Relaxed structures from a DFT study of a vacancy of O in HfZrO4 (Pc)

They can include metastable forms and reference structures, such as a clean host or a free molecule. Learned potentials proposed many of the starting structures, and made any amorphous part.

A periodic cell (Hf24O95Zr24), relaxed in HSE06:
143
Lattice="-5.2731 -10.1022 5.0861 -5.25 5.0511 -10.1482 5.2808 -5.0511 -10.1641" pbc="T T T"
Zr -0.127 -1.19 -17.756
O -1.39 -4.862 -16.493
O -1.395 0.181 -16.489
O -0.702 -2.195 -15.959
Hf -2.429 -6.225 -15.232
Hf 0.198 -3.877 -15.228
Hf -2.438 -1.177 -15.223
O -3.806 -5.228 -13.957
O -1.177 -4.881 -13.96
O -3.813 -0.177 -13.956
O -1.178 0.175 -13.96
O -1.892 -7.262 -13.457
O -4.554 -7.904 -13.42
O -4.543 -2.87 -13.42
O 0.721 -2.876 -13.427
O -1.91 -2.187 -13.426
Zr -2.786 -8.894 -12.67
Zr -5.409 -6.23 -12.673
Zr -0.135 -6.239 -12.684
Zr -2.772 -3.867 -12.679
Zr 2.496 -3.864 -12.693
Zr -0.137 -1.19 -12.688
Zr -2.771 1.183 -12.676
O -1.384 -9.923 -11.488
O -4.035 -10.282 -11.41
O -4.034 -5.234 -11.404
O 1.235 -5.234 -11.417
O -1.4 -4.874 -11.414
O 3.867 -4.865 -11.42
O -4.033 -0.19 -11.409
O -1.398 0.17 -11.416
O -3.339 -7.907 -10.85
O -5.977 -7.247 -10.868
O -0.714 -7.249 -10.884
O -3.342 -2.861 -10.871
O 1.926 -2.857 -10.885
O -5.972 -2.196 -10.87
O -0.708 -2.2 -10.879
O -3.331 2.177 -10.867
Hf -2.428 -11.279 -10.172
Hf 0.2 -8.925 -10.169
Hf 2.833 -6.226 -10.153
Hf -5.079 -8.929 -10.14
Hf -2.44 -6.223 -10.136
Hf -5.076 -3.875 -10.132
Hf 0.195 -3.875 -10.149
Hf -2.443 -1.179 -10.145
Hf -5.072 1.175 -10.146
O -3.818 -10.283 -8.886
O -1.186 -9.922 -8.917
O -3.814 -5.224 -8.873
O 1.461 -5.224 -8.886
O -1.178 -4.877 -8.882
O 4.105 -4.882 -8.89
O -3.815 -0.171 -8.879
O -6.449 0.178 -8.876
O -1.187 0.182 -8.885
O -6.447 -4.873 -8.84
O 0.716 -7.918 -8.361
O 3.352 -7.235 -8.352
O -4.538 2.198 -8.351
O -1.922 -12.278 -8.347
O -4.554 -7.919 -8.34
O -7.186 -7.232 -8.328
O -1.917 -7.232 -8.337
O -4.547 -2.864 -8.338
O 0.713 -2.872 -8.345
O -7.184 -2.183 -8.336
O -1.919 -2.181 -8.34
Zr -0.147 -11.285 -7.62
Zr -2.778 -8.923 -7.615
Zr 2.485 -8.917 -7.617
Zr -5.405 -6.249 -7.587
Zr -0.142 -6.239 -7.606
Zr -8.047 -3.863 -7.584
Zr -2.78 -3.863 -7.594
Zr 2.489 -3.861 -7.608
Zr -5.412 -1.185 -7.599
Zr -0.145 -1.184 -7.609
Zr -2.773 1.19 -7.606
O -4.034 -10.29 -6.337
O 1.225 -10.281 -6.344
O -1.403 -9.919 -6.348
O -9.305 -5.232 -6.324
O -4.042 -5.236 -6.328
O 1.223 -5.23 -6.337
O -1.408 -4.872 -6.334
O -4.036 -0.179 -6.335
O -1.408 0.183 -6.338
O -6.669 -4.844 -6.24
O -0.715 -12.296 -5.809
O -3.346 -7.91 -5.807
O 1.914 -7.904 -5.812
O -5.981 -7.263 -5.807
O -0.715 -7.245 -5.797
O -3.351 -2.868 -5.779
O 1.916 -2.853 -5.802
O -8.621 -2.844 -5.799
O -5.978 -2.19 -5.798
O -0.717 -2.196 -5.802
O -3.355 2.199 -5.804
Hf 0.191 -13.97 -5.074
Hf -2.446 -11.282 -5.075
Hf -5.074 -8.935 -5.069
Hf 0.185 -8.927 -5.073
Hf -2.451 -6.232 -5.071
Hf -5.1 -3.89 -5.056
Hf 0.181 -3.874 -5.07
Hf -2.449 -1.178 -5.07
Hf -7.701 -6.238 -5.043
O -3.825 -10.293 -3.805
O -1.195 -9.923 -3.806
O -9.032 -5.192 -3.8
O -3.847 -5.233 -3.805
O -1.202 -4.874 -3.807
O -3.827 -0.185 -3.803
O -1.194 0.178 -3.807
O -1.928 -12.285 -3.27
O -4.551 -7.94 -3.276
O -1.93 -7.232 -3.265
O 0.705 -2.868 -3.268
O -1.934 -2.18 -3.264
O -7.181 -7.202 -3.248
O -4.587 -2.898 -3.242
Zr -5.4 -6.226 -2.563
Zr -2.792 -8.92 -2.526
Zr -0.157 -6.238 -2.531
Zr -2.788 -3.868 -2.528
Zr -0.152 -1.181 -2.53
O -4.05 -10.284 -1.253
O -4.032 -5.23 -1.253
O -1.41 -4.867 -1.259
O -1.417 -9.919 -1.242
O -3.355 -7.908 -0.72
O -5.994 -7.244 -0.698
O -3.35 -2.85 -0.723
O -0.717 -2.193 -0.724
Hf -2.46 -11.279 0.02
Hf -5.091 -8.916 0.012
Hf -2.457 -6.228 0.006
O -3.831 -10.276 1.28
O -3.834 -5.229 1.274
O -4.562 -7.922 1.82

A periodic cell (Hf24O95Zr24, charge +1, net moment 1 μB), relaxed in HSE06:
143
Lattice="-5.2731 -10.1022 5.0861 -5.25 5.0511 -10.1482 5.2808 -5.0511 -10.1641" pbc="T T T"
Zr -0.136 -1.177 -17.759
O -1.403 -4.869 -16.478
O -1.396 0.18 -16.49
O -0.721 -2.199 -15.954
Hf -2.436 -6.223 -15.21
Hf 0.197 -3.873 -15.226
Hf -2.457 -1.189 -15.232
O -3.81 -5.063 -13.964
O -1.206 0.163 -13.961
O -1.152 -4.887 -13.945
O -3.861 -0.237 -13.934
O -4.524 -7.87 -13.449
O -1.926 -7.207 -13.406
O 0.699 -2.869 -13.421
O -1.987 -2.198 -13.427
Zr -2.769 -8.912 -12.679
Zr -0.119 -6.251 -12.677
Zr -5.404 -6.226 -12.668
Zr 2.492 -3.87 -12.689
Zr -0.153 -1.186 -12.684
Zr -2.779 1.185 -12.678
Zr -2.682 -3.9 -12.626
O -4.039 -10.279 -11.413
O -1.402 -9.922 -11.418
O -4.015 -5.236 -11.411
O 1.235 -5.231 -11.409
O -1.383 -4.889 -11.389
O 3.867 -4.867 -11.424
O -4.038 -0.159 -11.387
O -1.407 0.177 -11.411
O -3.349 -7.916 -10.869
O -0.71 -7.258 -10.876
O -5.976 -7.247 -10.884
O 1.921 -2.854 -10.881
O -3.368 -2.831 -10.927
O -5.974 -2.193 -10.892
O -0.732 -2.221 -10.903
O -3.336 2.206 -10.877
Hf -2.447 -11.278 -10.153
Hf 2.827 -6.224 -10.154
Hf -5.09 -8.933 -10.142
Hf 0.19 -8.932 -10.146
Hf -2.443 -6.254 -10.126
Hf -5.075 -3.872 -10.149
Hf 0.2 -3.874 -10.134
Hf -2.446 -1.17 -10.141
Hf -5.065 1.202 -10.116
O -3.835 -10.286 -8.886
O -1.193 -9.932 -8.889
O -3.815 -5.223 -8.883
O 1.455 -5.227 -8.878
O -6.448 -4.878 -8.879
O -1.179 -4.881 -8.874
O 4.086 -4.865 -8.889
O -3.808 -0.167 -8.867
O -6.446 0.177 -8.871
O -1.173 0.176 -8.884
O -1.927 -12.289 -8.352
O 3.347 -7.235 -8.352
O -4.543 -2.859 -8.358
O -1.911 -2.19 -8.361
O -4.556 -7.923 -8.347
O 0.712 -7.93 -8.337
O -7.184 -7.241 -8.338
O -1.918 -7.241 -8.336
O 0.724 -2.862 -8.35
O -7.177 -2.188 -8.344
O -4.543 2.196 -8.335
Zr -0.154 -11.312 -7.633
Zr -2.798 -8.923 -7.617
Zr 2.491 -8.918 -7.614
Zr -5.412 -6.237 -7.601
Zr -0.139 -6.237 -7.604
Zr -8.041 -3.87 -7.596
Zr -2.776 -3.867 -7.603
Zr 2.494 -3.861 -7.607
Zr -5.409 -1.187 -7.593
Zr -0.144 -1.183 -7.609
Zr -2.772 1.191 -7.595
O 1.219 -10.313 -6.355
O -4.051 -10.29 -6.337
O -1.409 -9.921 -6.346
O -9.304 -5.227 -6.325
O -4.036 -5.236 -6.335
O 1.227 -5.23 -6.332
O -6.668 -4.868 -6.33
O -1.408 -4.877 -6.328
O -4.043 -0.18 -6.326
O -1.405 0.179 -6.336
O -0.721 -12.295 -5.814
O -3.34 -7.913 -5.804
O 1.882 -7.92 -5.79
O -5.977 -7.243 -5.794
O -0.703 -7.244 -5.793
O -3.354 -2.853 -5.804
O 1.915 -2.862 -5.794
O -8.61 -2.848 -5.795
O -5.992 -2.191 -5.786
O -0.72 -2.199 -5.809
O -3.356 2.197 -5.796
Hf 0.143 -8.982 -5.168
Hf 0.189 -13.969 -5.077
Hf -2.454 -11.29 -5.067
Hf -5.078 -8.92 -5.064
Hf -7.712 -6.221 -5.057
Hf -2.445 -6.235 -5.071
Hf -5.083 -3.88 -5.075
Hf 0.176 -3.87 -5.076
Hf -2.452 -1.175 -5.068
O -3.812 -10.272 -3.805
O -1.167 -9.911 -3.81
O -9.089 -5.211 -3.791
O -3.822 -5.238 -3.801
O -6.457 -4.865 -3.797
O -1.221 -4.846 -3.796
O -3.818 -0.175 -3.796
O -1.188 0.177 -3.808
O -1.923 -12.274 -3.267
O -4.524 -7.904 -3.273
O -1.82 -7.265 -3.289
O -7.18 -7.234 -3.263
O -4.562 -2.874 -3.271
O 0.704 -2.885 -3.269
O -1.929 -2.174 -3.264
Zr -2.779 -8.915 -2.528
Zr -5.417 -6.232 -2.523
Zr -0.193 -6.14 -2.494
Zr -2.804 -3.852 -2.53
Zr -0.153 -1.184 -2.531
O -4.04 -10.285 -1.259
O -1.409 -9.917 -1.258
O -4.047 -5.23 -1.252
O -1.413 -4.872 -1.261
O -3.353 -7.904 -0.733
O -5.991 -7.25 -0.72
O -3.36 -2.85 -0.722
O -0.723 -2.192 -0.721
Hf -2.457 -11.28 0.012
Hf -5.09 -8.932 0.006
Hf -2.461 -6.236 0.02
O -3.833 -10.285 1.275
O -3.831 -5.229 1.275
O -4.56 -7.924 1.799

A periodic cell (Hf24O95Zr24, charge +2), relaxed in HSE06:
143
Lattice="-5.2731 -10.1022 5.0861 -5.25 5.0511 -10.1482 5.2808 -5.0511 -10.1641" pbc="T T T"
Zr -0.124 -1.171 -17.764
O -1.403 -4.871 -16.485
O -1.387 0.21 -16.484
O -0.707 -2.194 -15.972
Hf -2.446 -6.224 -15.224
Hf 0.189 -3.864 -15.218
Hf -2.422 -1.15 -15.218
O -3.811 -5.22 -13.953
O -1.184 -4.87 -13.958
O -3.807 -0.17 -13.958
O -1.166 0.177 -13.952
O -4.524 -7.919 -13.447
O -1.91 -7.245 -13.439
O -4.563 -2.868 -13.415
O 0.736 -2.859 -13.434
O -1.913 -2.183 -13.432
Zr -2.756 -8.929 -12.683
Zr -5.383 -6.266 -12.675
Zr -0.154 -6.246 -12.688
Zr -2.779 -3.86 -12.682
Zr 2.467 -3.882 -12.677
Zr -0.141 -1.192 -12.678
Zr -2.757 1.175 -12.684
O -4.014 -10.285 -11.414
O -1.353 -9.944 -11.421
O 1.216 -5.251 -11.407
O -4.052 -5.221 -11.409
O -1.422 -4.877 -11.409
O 3.849 -4.882 -11.41
O -4.027 -0.198 -11.4
O -1.4 0.186 -11.392
O -3.347 -7.904 -10.897
O -0.712 -7.263 -10.879
O -5.977 -7.241 -10.87
O 1.898 -2.863 -10.91
O -3.423 -2.812 -10.89
O -6.25 -2.287 -10.921
O -0.743 -2.216 -10.897
O -3.331 2.212 -10.899
Hf -5.096 -3.87 -10.158
Hf -2.415 -11.281 -10.147
Hf -5.063 -8.926 -10.143
Hf 0.207 -8.925 -10.144
Hf -2.451 -6.237 -10.146
Hf 2.81 -6.23 -10.144
Hf 0.17 -3.882 -10.148
Hf -2.438 -1.177 -10.132
Hf -5.012 1.211 -10.144
O -3.783 -10.286 -8.889
O -1.151 -9.953 -8.888
O -3.847 -5.224 -8.895
O 1.443 -5.21 -8.886
O -6.479 -4.853 -8.891
O -1.204 -4.87 -8.882
O 4.079 -4.873 -8.891
O -3.799 -0.161 -8.865
O -6.418 0.213 -8.862
O -1.155 0.174 -8.853
O -1.839 -12.361 -8.41
O 0.708 -7.884 -8.36
O -7.185 -7.231 -8.357
O -4.546 -2.851 -8.377
O 0.706 -2.852 -8.364
O -4.548 -7.922 -8.342
O -1.925 -7.23 -8.346
O 3.348 -7.214 -8.344
O -7.15 -2.162 -8.345
O -1.896 -2.177 -8.328
O -4.525 2.204 -8.339
Zr -0.113 -11.285 -7.619
Zr -2.773 -8.915 -7.601
Zr -5.412 -6.239 -7.614
Zr -0.149 -6.216 -7.606
Zr -8.045 -3.861 -7.61
Zr -2.787 -3.876 -7.623
Zr 2.483 -3.85 -7.623
Zr -5.385 -1.2 -7.553
Zr -0.145 -1.188 -7.579
Zr -2.773 1.197 -7.593
Zr 2.484 -8.849 -7.548
O -1.404 -9.942 -6.359
O -4.049 -10.287 -6.336
O 1.212 -10.264 -6.323
O -9.304 -5.214 -6.337
O -4.036 -5.243 -6.341
O 1.231 -5.198 -6.333
O -6.67 -4.864 -6.342
O -1.407 -4.841 -6.329
O -4.057 -0.172 -6.309
O -1.464 0.145 -6.303
O -0.723 -12.334 -5.872
O -8.645 -2.823 -5.867
O 1.864 -2.753 -5.87
O -3.336 -7.932 -5.782
O 1.9 -7.876 -5.79
O -5.967 -7.244 -5.802
O -0.722 -7.239 -5.823
O -3.368 -2.861 -5.828
O -5.984 -2.201 -5.786
O -0.702 -2.155 -5.771
O -3.325 2.199 -5.793
Hf 0.176 -13.991 -5.075
Hf -2.441 -11.321 -5.119
Hf -5.087 -8.925 -5.065
Hf 0.182 -8.909 -5.08
Hf -7.7 -6.215 -5.066
Hf -2.451 -6.229 -5.085
Hf -5.088 -3.888 -5.065
Hf 0.177 -3.868 -5.068
Hf -2.5 -1.218 -5.052
O -3.811 -10.333 -3.824
O -1.188 -9.951 -3.846
O -9.08 -5.224 -3.804
O -3.827 -5.232 -3.802
O -6.458 -4.879 -3.809
O -1.189 -4.9 -3.8
O -3.845 -0.19 -3.786
O -1.246 0.121 -3.753
O -1.903 -12.296 -3.309
O -1.919 -7.254 -3.304
O -7.153 -7.249 -3.284
O -4.549 -2.883 -3.259
O 0.714 -2.886 -3.264
O -1.921 -2.229 -3.266
O -4.481 -7.927 -3.245
Zr -2.701 -9.011 -2.707
Zr -5.401 -6.254 -2.55
Zr -0.164 -6.239 -2.53
Zr -2.784 -3.885 -2.528
Zr -0.152 -1.233 -2.492
O -1.444 -9.932 -1.296
O -4.027 -9.94 -1.244
O -3.954 -5.372 -1.206
O -1.341 -4.817 -1.237
O -5.899 -7.296 -0.77
O -3.343 -2.901 -0.717
O -0.712 -2.178 -0.694
Hf -2.457 -11.262 0.021
Hf -5.284 -9.002 0.103
Hf -2.35 -6.021 0.131
O -3.884 -10.289 1.273
O -3.804 -5.153 1.33
O -4.434 -7.825 1.582

A periodic cell (Hf24O95Zr24, charge -2), relaxed in HSE06:
143
Lattice="-5.2731 -10.1022 5.0861 -5.25 5.0511 -10.1482 5.2808 -5.0511 -10.1641" pbc="T T T"
Zr -0.118 -1.189 -17.769
O -1.386 -4.864 -16.507
O -1.361 0.195 -16.494
O -0.697 -2.192 -15.96
Hf 0.198 -3.886 -15.252
Hf -2.433 -6.212 -15.247
Hf -2.431 -1.168 -15.238
O -3.81 -5.229 -13.96
O -1.187 -4.863 -13.977
O -3.819 -0.185 -13.96
O -1.184 0.172 -13.964
O -1.914 -7.234 -13.458
O -4.542 -7.915 -13.432
O -4.544 -2.875 -13.401
O 0.715 -2.871 -13.444
O -1.917 -2.178 -13.414
Zr -2.767 -8.911 -12.686
Zr -5.401 -6.233 -12.673
Zr -0.149 -6.223 -12.703
Zr -2.775 -3.86 -12.681
Zr 2.49 -3.874 -12.697
Zr -0.145 -1.196 -12.684
Zr -2.784 1.175 -12.673
O -4.026 -10.292 -11.413
O -1.417 -9.924 -11.413
O -4.034 -5.22 -11.412
O 1.228 -5.237 -11.436
O -1.397 -4.869 -11.422
O 3.861 -4.863 -11.413
O -4.043 -0.187 -11.417
O -1.402 0.173 -11.403
O -3.368 -7.895 -10.92
O -0.712 -7.251 -10.948
O -5.971 -7.241 -10.868
O -3.327 -2.863 -10.867
O 1.93 -2.849 -10.907
O -5.963 -2.185 -10.854
O -0.698 -2.204 -10.887
O -3.327 2.187 -10.856
Hf -2.433 -11.289 -10.153
Hf -5.076 -8.93 -10.151
Hf -2.443 -6.236 -10.153
Hf -5.072 1.168 -10.154
Hf 0.178 -8.866 -10.085
Hf 2.815 -6.222 -10.145
Hf -5.052 -3.859 -10.111
Hf 0.205 -3.888 -10.14
Hf -2.421 -1.211 -10.109
O -3.816 -10.285 -8.892
O -1.169 -9.995 -8.892
O -3.835 -5.3 -8.874
O 1.486 -5.161 -8.93
O -6.456 -4.873 -8.873
O 4.106 -4.875 -8.889
O -1.209 -4.847 -8.888
O -3.812 -0.175 -8.888
O -6.447 0.176 -8.9
O -1.178 0.185 -8.874
O -1.882 -7.398 -8.531
O 0.753 -2.838 -8.38
O -1.921 -12.305 -8.347
O -4.571 -7.942 -8.338
O 0.716 -7.932 -8.314
O -7.187 -7.236 -8.336
O 3.352 -7.216 -8.34
O -4.545 -2.88 -8.329
O -7.19 -2.185 -8.339
O -1.88 -2.185 -8.332
O -4.548 2.175 -8.34
Zr -0.137 -11.299 -7.609
Zr -2.783 -8.924 -7.621
Zr 2.45 -8.885 -7.616
Zr -5.405 -6.238 -7.608
Zr -8.044 -3.872 -7.603
Zr 2.495 -3.879 -7.628
Zr -5.399 -1.203 -7.629
Zr -0.162 -1.211 -7.601
Zr -2.769 1.179 -7.611
Zr -0.341 -6.145 -7.454
Zr -2.677 -4.014 -7.496
O -4.046 -10.304 -6.332
O 1.223 -10.288 -6.333
O -1.405 -9.909 -6.335
O 1.296 -5.255 -6.333
O -9.306 -5.234 -6.321
O -4.085 -5.21 -6.29
O -6.685 -4.87 -6.328
O -4.031 -0.206 -6.344
O -1.411 0.191 -6.33
O -0.713 -12.295 -5.802
O -3.362 -7.92 -5.828
O 1.928 -7.928 -5.766
O -5.98 -7.246 -5.789
O -8.611 -2.851 -5.801
O 1.93 -2.842 -5.828
O -5.968 -2.184 -5.804
O -3.351 2.184 -5.807
O -0.725 -7.214 -5.711
O -3.29 -2.913 -5.703
O -0.681 -2.145 -5.74
Hf -2.477 -6.192 -5.153
Hf 0.185 -13.974 -5.076
Hf -2.453 -11.278 -5.069
Hf -5.075 -8.929 -5.066
Hf 0.185 -8.923 -5.061
Hf -7.708 -6.231 -5.059
Hf 0.212 -3.894 -5.126
Hf -2.439 -1.192 -5.059
Hf -5.093 -3.857 -5.049
O -1.223 -4.856 -3.879
O -3.815 -10.264 -3.808
O -1.186 -9.926 -3.804
O -9.083 -5.225 -3.796
O -3.856 -5.223 -3.782
O -6.464 -4.87 -3.795
O -3.833 -0.173 -3.818
O -1.194 0.177 -3.8
O -1.909 -12.286 -3.278
O -4.564 -7.913 -3.263
O -7.191 -7.228 -3.253
O -4.569 -2.857 -3.254
O -1.922 -7.231 -3.227
O 0.697 -2.882 -3.211
O -1.945 -2.159 -3.219
Zr -0.182 -6.226 -2.565
Zr -2.783 -8.899 -2.524
Zr -5.407 -6.219 -2.513
Zr -2.807 -3.87 -2.54
Zr -0.157 -1.2 -2.521
O -4.044 -10.277 -1.252
O -1.416 -9.919 -1.256
O -1.42 -4.864 -1.29
O -4.061 -5.212 -1.229
O -3.361 -7.901 -0.709
O -5.988 -7.257 -0.718
O -3.35 -2.855 -0.699
O -0.709 -2.185 -0.697
Hf -2.457 -11.272 0.003
Hf -5.095 -8.939 0.009
Hf -2.458 -6.215 0.002
O -3.835 -10.287 1.276
O -3.823 -5.244 1.29
O -4.571 -7.934 1.818

A periodic cell (Hf24O95Zr24, charge +1, net moment 1 μB), relaxed in HSE06:
143
Lattice="-5.2731 -10.1022 5.0861 -5.25 5.0511 -10.1482 5.2808 -5.0511 -10.1641" pbc="T T T"
Zr -0.132 -1.177 -17.767
O -1.402 -4.869 -16.498
O -1.393 0.197 -16.491
O -0.704 -2.192 -15.966
Hf -2.443 -6.226 -15.227
Hf 0.192 -3.869 -15.228
Hf -2.432 -1.164 -15.225
O -3.815 -5.223 -13.959
O -1.182 -4.873 -13.966
O -3.81 -0.169 -13.963
O -1.175 0.177 -13.961
O -4.538 -7.918 -13.432
O -1.912 -7.239 -13.434
O -4.555 -2.865 -13.423
O 0.721 -2.864 -13.433
O -1.917 -2.182 -13.431
Zr -2.764 -8.923 -12.684
Zr -5.398 -6.249 -12.68
Zr -0.149 -6.239 -12.689
Zr -2.779 -3.862 -12.684
Zr 2.476 -3.869 -12.684
Zr -0.144 -1.188 -12.687
Zr -2.767 1.182 -12.685
O -4.026 -10.284 -11.415
O -1.377 -9.935 -11.419
O -4.048 -5.226 -11.412
O 1.22 -5.238 -11.415
O -1.415 -4.873 -11.415
O 3.855 -4.872 -11.421
O -4.035 -0.19 -11.408
O -1.403 0.184 -11.406
O -3.345 -7.907 -10.887
O -0.714 -7.254 -10.883
O -5.976 -7.238 -10.874
O 1.909 -2.857 -10.897
O -3.379 -2.838 -10.883
O -6.087 -2.229 -10.901
O -0.727 -2.204 -10.891
O -3.339 2.201 -10.884
Hf 0.195 -8.925 -10.151
Hf 2.814 -6.227 -10.153
Hf -5.088 -3.871 -10.15
Hf 0.176 -3.876 -10.15
Hf -2.432 -11.278 -10.146
Hf -5.072 -8.924 -10.147
Hf -2.45 -6.232 -10.148
Hf -2.444 -1.178 -10.142
Hf -5.051 1.192 -10.147
O -3.805 -10.281 -8.89
O -1.176 -9.932 -8.887
O -3.832 -5.225 -8.888
O 1.443 -5.219 -8.889
O -6.461 -4.87 -8.881
O -1.196 -4.872 -8.886
O 4.077 -4.872 -8.895
O -3.817 -0.171 -8.878
O -6.451 0.176 -8.888
O -1.177 0.176 -8.871
O -1.896 -12.31 -8.369
O 0.707 -7.905 -8.358
O 3.345 -7.228 -8.354
O -4.555 -2.86 -8.359
O 0.706 -2.859 -8.357
O -7.181 -2.179 -8.362
O -4.552 -7.921 -8.344
O -7.187 -7.233 -8.349
O -1.925 -7.229 -8.345
O -1.913 -2.178 -8.339
O -4.547 2.189 -8.341
Zr -0.139 -11.283 -7.612
Zr -2.78 -8.914 -7.605
Zr 2.478 -8.889 -7.59
Zr -5.414 -6.238 -7.606
Zr -0.15 -6.226 -7.609
Zr -8.047 -3.862 -7.61
Zr -2.785 -3.869 -7.616
Zr 2.481 -3.856 -7.62
Zr -5.408 -1.191 -7.587
Zr -0.146 -1.18 -7.596
Zr -2.782 1.189 -7.603
O -4.048 -10.284 -6.34
O 1.216 -10.274 -6.335
O -1.41 -9.926 -6.344
O -9.308 -5.226 -6.331
O -4.041 -5.236 -6.337
O 1.225 -5.214 -6.34
O -6.676 -4.869 -6.335
O -1.409 -4.853 -6.337
O -4.055 -0.178 -6.327
O -1.44 0.169 -6.32
O -0.722 -12.309 -5.828
O -3.347 -7.917 -5.788
O 1.906 -7.892 -5.807
O -5.978 -7.246 -5.796
O -0.721 -7.239 -5.81
O -3.359 -2.859 -5.811
O -8.628 -2.843 -5.822
O 1.889 -2.802 -5.839
O -5.988 -2.199 -5.802
O -0.709 -2.17 -5.789
O -3.333 2.197 -5.796
Hf 0.18 -13.981 -5.077
Hf -2.45 -11.297 -5.094
Hf -5.088 -8.929 -5.069
Hf 0.18 -8.916 -5.079
Hf -7.709 -6.222 -5.061
Hf -2.454 -6.224 -5.078
Hf -5.092 -3.881 -5.068
Hf 0.178 -3.867 -5.074
Hf -2.479 -1.196 -5.066
O -3.826 -10.307 -3.819
O -1.197 -9.926 -3.82
O -9.088 -5.226 -3.8
O -3.831 -5.229 -3.803
O -6.459 -4.879 -3.803
O -1.194 -4.879 -3.809
O -3.835 -0.18 -3.798
O -1.216 0.158 -3.788
O -1.921 -12.283 -3.285
O -7.174 -7.24 -3.262
O -1.934 -7.227 -3.275
O -4.558 -2.873 -3.266
O 0.706 -2.875 -3.268
O -1.928 -2.195 -3.269
O -4.527 -7.933 -3.249
Zr -2.749 -8.961 -2.621
Zr -5.402 -6.25 -2.533
Zr -0.16 -6.234 -2.538
Zr -2.789 -3.868 -2.535
Zr -0.155 -1.208 -2.511
O -4.052 -10.117 -1.26
O -1.44 -9.912 -1.268
O -1.386 -4.838 -1.255
O -4 -5.294 -1.233
O -5.919 -7.264 -0.724
O -3.356 -2.872 -0.724
O -0.722 -2.185 -0.713
Hf -2.457 -11.267 0.014
Hf -2.411 -6.127 0.046
Hf -5.19 -8.971 0.065
O -3.856 -10.284 1.27
O -3.826 -5.201 1.295
O -4.535 -7.892 1.743

A periodic cell (Hf24O95Zr24), relaxed in HSE06:
143
Lattice="-5.2731 -10.1022 5.0861 -5.25 5.0511 -10.1482 5.2808 -5.0511 -10.1641" pbc="T T T"
Zr -0.138 -1.187 -17.754
O -1.397 -4.869 -16.489
O -1.404 0.175 -16.484
O -0.713 -2.198 -15.947
Hf -2.439 -6.218 -15.22
Hf 0.195 -3.875 -15.226
Hf -2.463 -1.194 -15.212
O -3.81 -5.156 -13.963
O -1.168 -4.881 -13.96
O -1.188 0.171 -13.956
O -3.827 -0.196 -13.94
O -4.536 -7.893 -13.431
O -1.919 -7.225 -13.419
O 0.709 -2.866 -13.424
O -1.949 -2.181 -13.412
Zr -2.773 -8.91 -12.677
Zr -5.405 -6.222 -12.675
Zr -0.138 -6.236 -12.682
Zr -2.765 -3.857 -12.666
Zr 2.492 -3.864 -12.686
Zr -0.142 -1.181 -12.681
Zr -2.774 1.188 -12.676
O -4.041 -10.282 -11.408
O -1.404 -9.923 -11.416
O -4.021 -5.25 -11.403
O 1.233 -5.233 -11.412
O -1.394 -4.877 -11.399
O 3.864 -4.869 -11.42
O -4.031 -0.179 -11.403
O -1.401 0.186 -11.409
O -3.344 -7.915 -10.868
O -0.713 -7.255 -10.882
O -5.978 -7.25 -10.877
O 1.92 -2.853 -10.885
O -3.341 -2.847 -10.878
O -5.968 -2.191 -10.888
O -0.713 -2.197 -10.882
O -3.341 2.199 -10.875
Hf 0.19 -8.926 -10.151
Hf 2.824 -6.227 -10.151
Hf -5.074 -3.871 -10.166
Hf -2.445 -11.278 -10.147
Hf -5.086 -8.929 -10.139
Hf -2.443 -6.233 -10.141
Hf 0.189 -3.874 -10.146
Hf -2.441 -1.169 -10.14
Hf -5.076 1.178 -10.141
O -3.823 -10.281 -8.879
O -1.187 -9.926 -8.886
O -3.817 -5.225 -8.88
O 1.451 -5.225 -8.881
O -6.447 -4.873 -8.882
O -1.185 -4.874 -8.877
O 4.085 -4.874 -8.886
O -3.814 -0.17 -8.875
O -6.447 0.174 -8.874
O -1.179 0.181 -8.881
O 0.714 -7.919 -8.351
O 3.345 -7.237 -8.351
O -4.55 -2.863 -8.353
O -1.923 -12.287 -8.349
O -4.556 -7.919 -8.341
O -7.184 -7.233 -8.335
O -1.918 -7.234 -8.338
O 0.715 -2.865 -8.347
O -7.181 -2.183 -8.343
O -1.917 -2.179 -8.344
O -4.551 2.189 -8.341
Zr -0.15 -11.288 -7.608
Zr -2.784 -8.918 -7.607
Zr 2.484 -8.924 -7.616
Zr -5.41 -6.229 -7.603
Zr -0.144 -6.235 -7.606
Zr -8.043 -3.862 -7.596
Zr -2.784 -3.864 -7.607
Zr 2.489 -3.864 -7.604
Zr -5.41 -1.189 -7.598
Zr -0.145 -1.184 -7.607
Zr -2.78 1.19 -7.601
O -4.049 -10.282 -6.331
O 1.223 -10.294 -6.34
O -1.419 -9.924 -6.339
O -9.307 -5.23 -6.321
O -4.042 -5.229 -6.33
O 1.217 -5.232 -6.33
O -6.674 -4.867 -6.329
O -1.413 -4.865 -6.331
O -4.042 -0.18 -6.329
O -1.409 0.184 -6.334
O -0.72 -12.299 -5.806
O -3.344 -7.906 -5.799
O 1.908 -7.92 -5.808
O -5.98 -7.241 -5.792
O -0.704 -7.234 -5.796
O -8.614 -2.852 -5.791
O 1.914 -2.858 -5.798
O -3.353 -2.849 -5.802
O -5.987 -2.194 -5.793
O -0.717 -2.193 -5.801
O -3.354 2.199 -5.799
Hf 0.186 -13.972 -5.07
Hf -2.451 -11.281 -5.068
Hf -5.08 -8.918 -5.063
Hf 0.181 -8.919 -5.076
Hf -7.714 -6.223 -5.058
Hf -2.442 -6.227 -5.069
Hf -5.081 -3.87 -5.063
Hf 0.174 -3.871 -5.069
Hf -2.45 -1.174 -5.067
O -3.821 -10.275 -3.801
O -1.188 -9.926 -3.808
O -9.087 -5.218 -3.789
O -3.814 -5.23 -3.798
O -6.454 -4.872 -3.797
O -1.188 -4.88 -3.799
O -3.82 -0.172 -3.798
O -1.189 0.177 -3.805
O -1.926 -12.284 -3.266
O -4.539 -7.909 -3.267
O -1.865 -7.262 -3.286
O -7.187 -7.234 -3.261
O -4.559 -2.867 -3.264
O 0.709 -2.869 -3.271
O -1.923 -2.184 -3.27
Zr -2.779 -8.919 -2.528
Zr -5.418 -6.234 -2.522
Zr -0.131 -6.245 -2.542
Zr -2.782 -3.865 -2.522
Zr -0.154 -1.183 -2.528
O -4.047 -10.283 -1.252
O -1.418 -9.926 -1.257
O -4.05 -5.231 -1.253
O -1.419 -4.869 -1.254
O -3.352 -7.904 -0.728
O -5.99 -7.247 -0.718
O -3.357 -2.853 -0.719
O -0.725 -2.195 -0.725
Hf -2.458 -11.281 0.015
Hf -5.089 -8.924 0.014
Hf -2.454 -6.227 0.007
O -3.832 -10.277 1.279
O -3.832 -5.229 1.274
O -4.565 -7.917 1.811
